Relaxed structures from a DFT study of these cases:
- bulk wurtzite ZnO; stress-free
- bulk fluorite-type CoSi2; stress-free
- a shorted capacitor of wurtzite ZnO (0001) between Si-ended CoSi2(111) electrodes; 8 cation planes thick, fluorite-type CoSi2 strained to fit the film, abrupt single-domain model

They can include metastable forms, forms that only their symmetry keeps from distorting, and reference structures, such as a clean host or a free molecule. Many lattices were held, and may come from another functional. Learned potentials proposed many of the starting structures, and made any amorphous part.

A periodic stack of film and electrode (9 Co, 32 O, 18 Si and 32 Zn atoms), relaxed in r2SCAN+rVV10 with its third lattice vector free:
91
Lattice="6.4546 0 0 -3.2273 5.5898 0 -1.3136 -1.4691 30.1022" pbc="T T T"
O -3.117 5.397 1.819
O 1.664 2.559 1.901
O -1.522 2.677 1.908
O 0.182 5.391 1.91
Zn 1.748 0.686 2.553
Zn 4.996 0.802 2.559
Zn 0.106 3.546 2.609
Zn 3.265 3.539 2.554
O 1.74 0.721 4.505
O 4.975 0.759 4.51
O 3.326 3.538 4.505
O 0.12 3.536 4.552
Zn 0.12 -0.193 5.179
Zn 3.367 -0.182 5.179
Zn -1.511 2.621 5.184
Zn 1.731 2.582 5.18
O 0.123 -0.189 7.136
O 3.355 -0.19 7.137
O -1.499 2.609 7.143
O 1.737 2.596 7.138
Zn 1.742 0.733 7.786
Zn 4.966 0.744 7.785
Zn 0.126 3.533 7.779
Zn 3.341 3.54 7.788
O 1.728 0.737 9.75
O 4.951 0.736 9.748
O 0.119 3.532 9.745
O 3.337 3.541 9.751
Zn 0.113 -0.186 10.396
Zn 3.339 -0.198 10.394
Zn -1.5 2.603 10.371
Zn 1.729 2.597 10.395
O -1.506 2.62 12.335
O 0.101 -0.16 12.363
O 3.323 -0.184 12.362
O 1.731 2.614 12.363
Zn 1.718 0.754 13.02
Zn 4.93 0.767 12.988
Zn 0.107 3.535 12.988
Zn 3.348 3.56 12.98
O -3.088 3.592 14.944
O 1.711 0.768 14.998
O 4.896 0.782 14.953
O 0.103 3.521 14.952
Zn 3.327 -0.215 15.592
Zn 0.051 -0.144 15.586
Zn 1.759 2.665 15.57
Zn -1.515 2.629 15.651
O -0.011 -0.056 17.548
O 1.851 2.686 17.532
O 3.279 -0.286 17.557
O -1.519 2.643 17.618
Zn 1.696 0.791 17.971
Zn -1.674 0.76 18.375
Zn 0.192 3.444 18.353
Zn -3.068 3.714 18.373
Si 1.724 0.722 20.438
Si -1.51 2.61 20.359
Si 1.712 4.471 20.361
Co 3.914 0.763 20.922
Co 0.64 2.609 20.868
Co -2.604 4.436 20.932
Si -0.415 4.477 21.691
Si -0.398 0.753 21.774
Si 2.787 2.593 21.782
Si 0.638 -1.128 23.228
Si 3.885 0.751 23.225
Si 0.66 2.587 23.198
Co 2.807 -1.117 23.922
Co -0.378 0.769 24.127
Co 2.757 2.577 24.154
Si 4.924 -1.085 24.574
Si -1.505 2.653 24.562
Si 1.791 0.621 24.793
Si -0.235 4.091 26.232
Si -0.018 0.177 26.399
Si 3.05 1.935 26.43
Co -1.184 2.028 26.622
Co 2.043 3.88 26.635
Co 2.015 0.181 27.463
Si 4.383 0.136 27.635
Si 0.828 2.282 27.62
Si -2.343 3.721 27.64
O -1.541 0.198 29.323
O 0.537 2.742 29.302
O -2.645 3.267 29.329
O 1.999 0.237 29.528
Zn 2.024 3.918 29.976
Zn 0.251 0.906 30.075
Zn 3.476 1.38 30.085
Zn -0.929 3.983 30.089
